Relaxed surfaces of CsN9Zr5Y3 (P3m1)

Miller indices refer to the conventional cell with roughly a = 3.3 Å, c = 26.1 Å. A slab's termination, or an adsorbate's site, needn't be the most stable one. Unless it was free, the lattice is the bulk crystal's, which may come from another functional.

A (0001) slab (2 Cs, 18 N, 6 Y and 10 Zr atoms), relaxed in r2SCAN+rVV10 with the first 26 atoms held:
36
Lattice="3.3301 0 0 0 5.768 0 0 0 42.4293" pbc="T T F"
N 0 0 13.029
N 1.665 2.884 13.029
Y 0 1.923 14.432
Y 1.665 4.807 14.432
N 1.665 0.961 15.905
N 0 3.845 15.905
Zr 0 0 17.187
Zr 1.665 2.884 17.187
N 0 1.923 18.455
N 1.665 4.807 18.455
Y 1.665 0.961 19.907
Y 0 3.845 19.907
N 0 0 21.381
N 1.665 2.884 21.381
Zr 0 1.923 22.66
Zr 1.665 4.807 22.66
N 1.665 0.961 23.938
N 0 3.845 23.938
Zr 0 0 25.225
Zr 1.665 2.884 25.225
N 0 1.923 26.521
N 1.665 4.807 26.521
Y 1.665 0.961 27.985
Y 0 3.845 27.985
N 0 0 29.382
N 1.665 2.884 29.382
Cs 0 0.097 8.376
N 1.665 4.832 10.639
N 0 1.899 10.687
Zr 0 3.832 11.532
Zr 1.665 0.975 11.612
Zr 0 1.909 30.804
Zr 1.665 4.82 30.883
N 1.665 0.985 31.726
N 0 3.821 31.774
Cs 1.665 2.788 34.044

A (01-13) slab (4 Cs, 36 N, 12 Y and 20 Zr atoms), relaxed in r2SCAN+rVV10 with the first 33 atoms held:
72
Lattice="3.3301 0 0 -1.6651 27.4485 0 0 0 29.796" pbc="T T F"
Y 1.665 8.059 12.472
Zr 0 16.777 12.615
Zr 1.665 25.432 12.779
N 0 9.76 12.92
N 1.665 18.293 13.124
Zr 1.665 11.28 13.428
N 0 26.627 13.395
Cs 0 1.832 13.527
Zr 0 19.817 13.631
N 1.665 4.469 13.664
N 0 12.786 13.941
N 1.665 21.35 14.135
Zr 0 5.67 14.278
Y 1.665 14.467 14.395
Y 0 23.042 14.586
N 1.665 7.334 14.738
N 0 16.169 14.843
N 1.665 24.671 15.058
Y 0 8.968 15.209
Zr 1.665 17.686 15.352
Zr 0 26.341 15.516
N 1.665 10.669 15.656
N 0 19.202 15.861
N 0 0.088 16.132
Zr 0 12.189 16.165
Cs 1.665 2.741 16.264
N 0 5.378 16.401
Zr 1.665 20.726 16.368
N 1.665 13.695 16.677
N 0 22.259 16.872
Zr 1.665 6.579 17.015
Y 0 15.376 17.132
Y 1.665 23.951 17.323
N 1.665 2.964 8.274
Zr 0 3.982 8.811
N 1.665 5.709 9.39
Y 0 7.171 9.732
Cs 1.665 0.914 9.895
Zr 1.665 16.113 10.1
N 1.665 8.969 10.3
N 0 17.518 10.399
N 0 3.569 10.915
Zr 0 10.336 10.852
Zr 1.665 18.976 11.078
N 1.665 11.835 11.246
N 0 20.506 11.409
Zr 1.665 4.753 11.499
Y 0 13.505 11.571
Y 1.665 22.143 11.861
N 0 6.48 11.995
N 1.665 15.263 12.072
N 0 23.862 12.3
N 0 8.162 17.494
N 1.665 17.043 17.587
N 0 25.524 17.805
Y 1.665 9.864 17.918
Zr 0 18.505 18.292
Zr 1.665 27.247 18.3
N 0 11.553 18.369
N 1.665 20.123 18.498
Zr 1.665 13.072 18.739
N 1.665 0.977 18.891
Zr 0 21.645 18.938
N 0 14.431 19.306
N 1.665 22.996 19.493
Cs 0 3.62 19.916
Y 1.665 16.224 19.966
N 0 17.604 20.047
Y 0 24.813 20.062
N 1.665 26.27 20.409
Zr 1.665 0.549 20.995
N 0 1.561 21.54

A (01-13) slab (4 Cs, 36 N, 12 Y and 20 Zr atoms), relaxed in r2SCAN+rVV10 with the first 37 atoms held:
72
Lattice="3.3301 0 0 -1.6651 27.4485 0 0 0 30.5403" pbc="T T F"
Y 1.665 22.133 12.593
N 0 6.425 12.746
N 1.665 15.26 12.85
N 0 23.762 13.065
Y 1.665 8.059 13.216
Zr 0 16.777 13.359
Zr 1.665 25.432 13.524
N 0 9.76 13.664
N 1.665 18.293 13.869
N 0 26.627 14.139
Zr 1.665 11.28 14.172
Cs 0 1.832 14.271
N 1.665 4.469 14.408
Zr 0 19.817 14.375
N 0 12.786 14.685
N 1.665 21.35 14.879
Zr 0 5.67 15.022
Y 1.665 14.467 15.139
Y 0 23.042 15.33
N 1.665 7.334 15.483
N 0 16.169 15.587
N 1.665 24.671 15.802
Y 0 8.968 15.953
Zr 1.665 17.686 16.096
Zr 0 26.341 16.26
N 1.665 10.669 16.401
N 0 19.202 16.606
N 0 0.088 16.876
Zr 0 12.189 16.909
Cs 1.665 2.741 17.008
N 0 5.378 17.145
Zr 1.665 20.726 17.112
N 1.665 13.695 17.422
N 0 22.259 17.616
Zr 1.665 6.579 17.759
Y 0 15.376 17.876
Y 1.665 23.951 18.067
N 0 8.406 8.471
Zr 1.665 9.495 8.83
N 1.665 2.785 9.079
N 0 11.197 9.376
Zr 0 3.824 9.598
Y 1.665 12.767 9.683
N 1.665 5.531 10.16
N 0 14.465 10.218
Y 0 7.029 10.302
Cs 1.665 0.777 10.692
Zr 1.665 15.913 10.812
N 1.665 8.997 10.951
N 0 17.458 11.148
Zr 0 10.427 11.45
N 0 3.479 11.707
Zr 1.665 18.89 11.802
N 1.665 11.939 11.915
Zr 1.665 4.709 12.24
N 0 20.442 12.18
Y 0 13.582 12.445
N 0 8.19 18.234
N 1.665 17.057 18.292
N 0 25.508 18.538
Y 1.665 9.738 18.702
Zr 0 18.6 18.663
Zr 1.665 27.237 19.051
N 1.665 20.038 19.314
N 1.665 0.955 19.645
Zr 0 21.594 19.666
N 1.665 22.977 20.225
Cs 0 3.617 20.708
Y 0 24.781 20.804
N 1.665 26.24 21.146
Zr 1.665 0.519 21.75
N 0 1.521 22.303

A (01-12) slab (4 Cs, 36 N, 12 Y and 20 Zr atoms), relaxed in r2SCAN+rVV10 with the first 27 atoms held:
72
Lattice="3.3301 0 0 0 26.6802 0 0 0 27.4704" pbc="T T F"
Zr 0 14.974 11.668
Zr 1.665 9.423 11.912
N 0 21.952 12.092
Zr 0 3.755 12.183
N 1.665 16.429 12.33
N 0 10.868 12.577
Zr 1.665 23.566 12.719
N 1.665 5.363 12.811
Zr 0 17.894 12.99
Y 1.665 12.494 13.202
Y 0 6.94 13.447
N 0 24.692 13.454
N 1.665 19.367 13.649
N 0 14.14 13.822
Cs 1.665 0.638 13.857
N 1.665 8.586 14.067
N 0 3.247 14.264
Y 0 21.004 14.271
Zr 1.665 15.597 14.484
Zr 0 10.046 14.728
N 1.665 22.576 14.908
Zr 1.665 4.379 14.998
N 0 17.053 15.146
N 1.665 11.491 15.393
Zr 0 24.19 15.535
N 0 5.986 15.627
Zr 1.665 18.517 15.806
Cs 1.665 1.27 6.451
N 0 13.273 8.449
N 0 2.214 8.534
Y 0 19.821 8.622
N 1.665 7.645 8.723
Zr 1.665 14.338 8.915
Zr 0 8.71 9.188
N 1.665 21.228 9.297
Zr 1.665 3.137 9.463
N 0 15.923 9.678
N 1.665 10.265 9.933
N 0 4.688 10.129
Zr 0 22.738 10.114
Y 0 11.847 10.185
Zr 1.665 17.271 10.251
Y 1.665 6.209 10.456
N 1.665 23.92 10.556
Cs 0 26.581 10.573
N 0 18.758 10.81
N 1.665 13.543 10.969
N 0 8.006 11.265
N 1.665 2.58 11.453
Y 1.665 20.275 11.482
Y 0 13.164 15.98
N 1.665 25.348 16.197
Y 1.665 7.702 16.253
N 0 19.868 16.465
N 1.665 14.713 16.655
N 0 9.232 16.929
N 1.665 4.065 17.146
Cs 0 1.349 17.285
Zr 0 16.189 17.25
Y 1.665 21.742 17.285
Zr 1.665 10.745 17.464
Zr 0 5.223 17.6
N 0 23.185 17.558
N 1.665 17.525 17.775
N 0 12.161 18.124
Zr 1.665 24.85 18.271
N 1.665 6.752 18.434
Zr 0 19.17 18.544
Y 1.665 13.63 18.829
N 0 25.759 18.93
N 1.665 20.196 19.001
Y 0 8.159 19.078

A (01-11) slab (4 Cs, 36 N, 12 Y and 20 Zr atoms), relaxed in r2SCAN+rVV10 with the first 29 atoms held:
72
Lattice="3.3301 0 0 -1.6651 26.2084 0 0 0 29.4078" pbc="T T F"
N 0 24.29 12.618
Zr 1.665 15.138 12.664
N 0 5.459 12.769
Y 0 20.535 13.034
N 1.665 10.958 13.127
Cs 0 0.649 13.301
N 0 16.514 13.479
Y 1.665 6.959 13.57
N 1.665 22.03 13.836
Y 0 12.507 13.923
N 1.665 3.199 13.986
Zr 1.665 17.899 14.293
N 0 8.529 14.363
Zr 0 23.567 14.633
N 1.665 14.078 14.716
Zr 0 4.246 14.838
N 0 19.292 15.106
Zr 1.665 9.91 15.178
Zr 0 15.455 15.531
N 1.665 24.608 15.485
N 1.665 5.777 15.635
Y 1.665 20.853 15.901
N 0 11.275 15.994
Cs 1.665 0.967 16.168
N 1.665 16.831 16.346
Y 0 7.276 16.436
N 0 22.348 16.702
Y 1.665 12.824 16.789
N 0 3.517 16.853
Y 0 12.096 8.267
N 1.665 2.615 8.447
N 0 8.169 8.948
N 1.665 13.515 9.071
Zr 0 3.528 9.15
Zr 1.665 9.202 9.421
Cs 1.665 0.307 9.655
Zr 0 14.844 9.986
N 1.665 5.083 10.062
Y 1.665 20.354 10.175
N 0 10.81 10.297
Y 0 6.526 10.508
N 1.665 16.24 10.662
N 0 21.733 11.005
Y 1.665 12.196 11.08
N 0 2.769 11.15
N 1.665 8.312 11.538
Zr 0 17.558 11.5
Zr 1.665 3.872 11.91
N 0 13.787 11.856
Zr 1.665 23.137 11.986
N 1.665 19.037 12.176
Zr 0 9.587 12.27
Zr 0 18.264 17.076
N 1.665 8.715 17.212
Zr 1.665 4.671 17.479
N 0 14.474 17.466
Zr 1.665 23.94 17.56
N 1.665 19.524 17.925
Zr 0 10.318 18.079
Zr 1.665 15.779 18.214
N 0 25.036 18.318
N 0 6.072 18.465
N 1.665 11.396 18.51
N 0 17.005 18.983
Y 0 21.29 18.964
Y 1.665 7.457 19.261
N 1.665 22.721 19.418
Cs 0 1.304 19.817
Zr 1.665 18.574 19.885
Zr 0 24.289 20.323
N 0 19.548 20.467
N 1.665 25.202 21.021

A (10-10) slab (4 Cs, 36 N, 12 Y and 20 Zr atoms), relaxed in r2SCAN+rVV10 with the first 30 atoms held:
72
Lattice="3.3301 0 0 0 26.0493 0 0 0 29.8386" pbc="T T F"
Zr 1.665 3.421 12.997
N 1.665 7.73 12.997
Y 1.665 11.732 12.997
N 1.665 15.763 12.997
Y 1.665 19.809 12.997
N 1.665 23.587 12.997
Cs 0 0.015 13.958
N 0 4.854 13.958
Zr 0 9.012 13.958
N 0 13.206 13.958
Zr 0 17.05 13.958
N 0 21.207 13.958
N 1.665 2.474 14.919
Y 1.665 6.257 14.919
N 1.665 10.28 14.919
Zr 1.665 14.485 14.919
N 1.665 18.346 14.919
Zr 1.665 22.647 14.919
Zr 0 3.421 15.881
N 0 7.73 15.881
Y 0 11.732 15.881
N 0 15.763 15.881
Y 0 19.809 15.881
N 0 23.587 15.881
Cs 1.665 0.015 16.842
N 1.665 4.854 16.842
Zr 1.665 9.012 16.842
N 1.665 13.206 16.842
Zr 1.665 17.05 16.842
N 1.665 21.207 16.842
N 0 13.425 8.617
Zr 1.665 14.405 9.286
N 1.665 2.466 9.405
Y 0 11.731 10.016
Y 0 19.947 10.139
Zr 0 3.303 10.207
Cs 1.665 0.044 10.323
N 0 15.825 10.32
N 0 7.983 10.424
Zr 1.665 8.898 11.11
N 1.665 13.208 11.094
N 1.665 21.233 11.11
N 1.665 4.768 11.232
Zr 1.665 17.052 11.154
Y 0 6.165 11.804
N 0 18.4 12.019
N 0 2.38 12.118
Zr 0 14.469 12.133
N 0 10.361 12.193
Zr 0 22.505 12.24
Zr 0 14.49 17.721
Y 0 6.377 17.809
N 0 10.284 17.796
N 0 18.248 17.781
N 0 2.582 17.911
Zr 0 22.699 17.87
Zr 1.665 3.653 18.584
N 1.665 15.684 18.555
N 1.665 7.667 18.743
N 1.665 23.712 18.739
Y 1.665 11.728 18.868
Y 1.665 19.912 18.978
N 0 21.288 19.582
N 0 4.956 19.723
Zr 0 17.126 19.655
Zr 0 9.127 19.792
N 1.665 18.042 20.318
N 1.665 10.155 20.364
Cs 0 26.019 20.498
Y 1.665 6.199 20.66
Zr 1.665 22.751 20.652
N 0 23.581 21.444
